Crystal record: Ra2ZrO4 (I4/mmm)

The starting structure is a guess, made by putting other elements into another crystal's structure, with its cell estimated from like compounds, by learned potentials and a fit to DFT's volumes.

Method
Structure relaxed by HSE06 in our DFT code. Relaxed separately: r2SCAN (our DFT code), the machine-learned potential PET-MAD-S 1.6 and r2SCAN+rVV10 (our DFT code).

Computing times, on virtual CPUs of a shared AMD EPYC server
Method | k-points | One run
HSE06 (our DFT code) | 6×6×6 | 67 s on 4 CPUs
r2SCAN (our DFT code) | 6×6×6 | 33 s on 1 CPU
r2SCAN+rVV10 (our DFT code) | 6×6×6 | 26 s on 1 CPU
TASK (VASP) | 6×6×6 | not given
HISS (our DFT code) | 3×3×3 | 42 s on 1 CPU
PET-MAD-S 1.6 | n/a | under 1 s on 1 CPU
One run is the wall time to compute the 7-atom cell from scratch, at fixed geometry with those k-points, plus any analysis of its bands, orbitals and charges, which differs between methods.

Spin-orbit coupling is left out of the properties listed below, though the crystal holds Ra.

Structure
{"space_group": "I4/mmm (No. 139)", "abc_angstrom": [4.227, 4.227, 13.878], "angles": [90, 90, 90], "sites": [["O", "4c", 0, 0.5, 0], ["O", "4e", 0, 0, 0.1517], ["Zr", "2a", 0, 0, 0], ["Ra", "4e", 0, 0, 0.353]]}

Zr has 6 O at 2.11 Å.

Properties
Property | Method and value
Band gap (eV) | HSE06 gives 4.53, r2SCAN gives 3.54, r2SCAN+rVV10 gives 3.53
Formation energy (eV/atom) | HSE06 gives −3.069, r2SCAN gives −3.270, r2SCAN+rVV10 gives −3.344
Volume per atom (Å³) | HSE06 gives 17.71, r2SCAN gives 17.88, PET-MAD-S 1.6 gives 18.15, r2SCAN+rVV10 gives 17.67
Bulk modulus (GPa) | PET-MAD-S 1.6 gives 93
Harmonic-mean hole mass (m_e) | r2SCAN gives 1.30, r2SCAN+rVV10 gives 1.26
Shear modulus (GPa) | PET-MAD-S 1.6 gives 47
Debye temperature from elasticity (K) | PET-MAD-S 1.6 gives 308
Highest TO phonon at Γ (cm⁻¹) | PET-MAD-S 1.6 gives 491

In HSE06 the gap is indirect.

Stability
At 0 K, PBEsol in our DFT code finds no imaginary vibration at the zone centre.